Relaxed structures from a DFT study of the reaction O-H* + SiCl4 → O-SiCl3* + HCl (first ligand exchange) on Si(100)-(2×1), with one OH and one H on each dimer, and every OH on the same side of the row

They can include metastable forms, forms that only their symmetry keeps from distorting, and reference structures, such as a clean host or a free molecule. Many lattices were held, and may come from another functional. Learned potentials proposed many of the starting structures, and made any amorphous part.

A slab (3 Cl, 23 H, 4 O and 57 Si atoms), relaxed in r2SCAN+rVV10 with the first 32 atoms held:
87
Lattice="10.8715 0 0 0 10.8715 0 0 0 27.5" pbc="T T F"
H 0.806 0.806 6.006
H 6.239 0.804 6
H 1.912 1.912 6.006
H 7.35 1.914 6
H 3.524 3.524 6.006
H 8.957 3.522 6
H 4.63 4.63 6.006
H 10.068 4.632 6
H 0.804 6.239 6
H 6.242 6.242 6.006
H 7.348 7.348 6.006
H 1.914 7.35 6
H 3.522 8.957 6
H 8.959 8.959 6.006
H 4.632 10.068 6
H 10.066 10.066 6.006
Si 0 0 6.928
Si 5.436 0 6.928
Si 2.718 2.718 6.928
Si 8.154 2.718 6.928
Si 0 5.436 6.928
Si 5.436 5.436 6.928
Si 2.718 8.154 6.928
Si 8.154 8.154 6.928
Si 4.077 1.359 8.287
Si 9.513 1.359 8.287
Si 1.359 4.077 8.287
Si 6.795 4.077 8.287
Si 4.077 6.795 8.287
Si 9.513 6.795 8.287
Si 1.359 9.513 8.287
Si 6.795 9.513 8.287
Si 8.132 0.024 9.641
Si 5.457 2.695 9.641
Si 10.85 2.74 9.646
Si 8.183 5.408 9.64
Si 2.693 5.457 9.64
Si 0.019 8.133 9.642
Si 5.414 8.176 9.64
Si 2.733 10.858 9.646
Si 1.352 1.365 10.937
Si 4.07 4.072 10.915
Si 6.801 6.79 10.906
Si 9.51 9.514 10.919
Si 6.801 1.365 11.075
Si 9.518 4.073 11.086
Si 1.35 6.788 11.073
Si 4.075 9.517 11.068
Si 5.454 5.415 12.214
Si 8.164 8.136 12.228
Si 2.72 2.722 12.257
Si 10.868 10.863 12.252
Si 5.444 0.002 12.459
Si 8.163 2.713 12.487
Si 0.004 5.428 12.492
Si 2.713 8.15 12.451
Si 4.026 1.426 13.718
Si 6.73 4.144 13.724
Si 4.149 6.712 13.661
Si 9.443 6.859 13.732
Si 6.866 9.436 13.691
Si 1.291 9.562 13.718
Si 9.576 1.276 13.755
Si 1.441 4.017 13.766
Si 2.251 0.466 14.92
Si 0.551 2.165 14.932
Si 4.94 3.22 14.935
Si 7.619 5.965 14.92
Si 5.902 7.656 14.896
Si 10.37 8.65 14.942
Si 3.256 4.958 14.954
Si 8.635 10.336 14.957
H 2.594 0.118 16.331
H 5.304 2.851 16.336
H 7.921 5.646 16.342
H 10.742 8.291 16.343
O 5.328 8.009 16.422
O 0.219 2.468 16.541
O 2.868 5.443 16.491
O 8.091 10.62 16.5
H 8.28 0.609 16.896
H 3.418 6.149 16.852
H 5.878 8.589 16.96
Cl 8.294 2.901 17.45
Cl 10.594 5.27 17.476
Si 10.3 3.283 17.657
Cl 0.001 2.659 19.488

A slab (3 Cl, 23 H, 4 O and 57 Si atoms), relaxed in r2SCAN+rVV10 with the first 32 atoms held:
87
Lattice="10.8715 0 0 0 10.8715 0 0 0 27.5" pbc="T T F"
H 0.806 0.806 6.005
H 6.239 0.804 6
H 1.912 1.912 6.005
H 7.35 1.914 6
H 3.524 3.524 6.005
H 8.957 3.522 6
H 4.63 4.63 6.005
H 10.068 4.632 6
H 0.804 6.239 6
H 6.242 6.242 6.005
H 7.348 7.348 6.005
H 1.914 7.35 6
H 3.522 8.957 6
H 8.959 8.959 6.005
H 4.632 10.068 6
H 10.066 10.066 6.005
Si 0 0 6.928
Si 5.436 0 6.928
Si 2.718 2.718 6.928
Si 8.154 2.718 6.928
Si 0 5.436 6.928
Si 5.436 5.436 6.928
Si 2.718 8.154 6.928
Si 8.154 8.154 6.928
Si 4.077 1.359 8.287
Si 9.513 1.359 8.287
Si 1.359 4.077 8.287
Si 6.795 4.077 8.287
Si 4.077 6.795 8.287
Si 9.513 6.795 8.287
Si 1.359 9.513 8.287
Si 6.795 9.513 8.287
Si 8.131 0.025 9.642
Si 5.46 2.699 9.64
Si 10.848 2.739 9.645
Si 8.179 5.404 9.638
Si 2.696 5.459 9.642
Si 0.025 8.135 9.64
Si 5.411 8.177 9.64
Si 2.729 10.854 9.646
Si 1.346 1.358 10.935
Si 4.08 4.081 10.917
Si 6.793 6.783 10.903
Si 9.519 9.521 10.915
Si 6.8 1.368 11.076
Si 9.511 4.067 11.084
Si 1.36 6.797 11.076
Si 4.07 9.515 11.071
Si 2.733 2.711 12.231
Si 5.448 5.429 12.239
Si 8.175 8.126 12.198
Si 10.857 0.001 12.272
Si 5.435 0.005 12.453
Si 8.156 2.711 12.498
Si 0.004 5.43 12.467
Si 2.721 8.152 12.476
Si 6.868 9.419 13.639
Si 4.019 1.43 13.724
Si 1.447 4.012 13.705
Si 6.728 4.148 13.737
Si 4.154 6.722 13.718
Si 9.447 6.855 13.709
Si 1.291 9.575 13.733
Si 9.555 1.275 13.789
Si 2.232 0.494 14.937
Si 0.538 2.215 14.915
Si 4.933 3.224 14.945
Si 7.65 5.956 14.93
Si 5.945 7.673 14.917
Si 10.371 8.638 14.934
Si 8.607 10.29 14.943
Si 3.219 4.94 14.95
H 2.592 0.154 16.345
H 5.296 2.842 16.343
H 8.023 5.621 16.336
H 10.722 8.257 16.335
O 5.484 8.147 16.443
O 0.212 2.735 16.47
O 2.711 5.366 16.471
O 7.919 10.467 16.452
H 6.053 8.825 16.832
H 3.279 5.977 16.952
H 8.499 10.763 17.165
Cl 8.346 2.771 17.658
Si 10.336 2.423 17.839
Cl 10.571 0.44 18.31
Cl 0.23 3.545 19.324
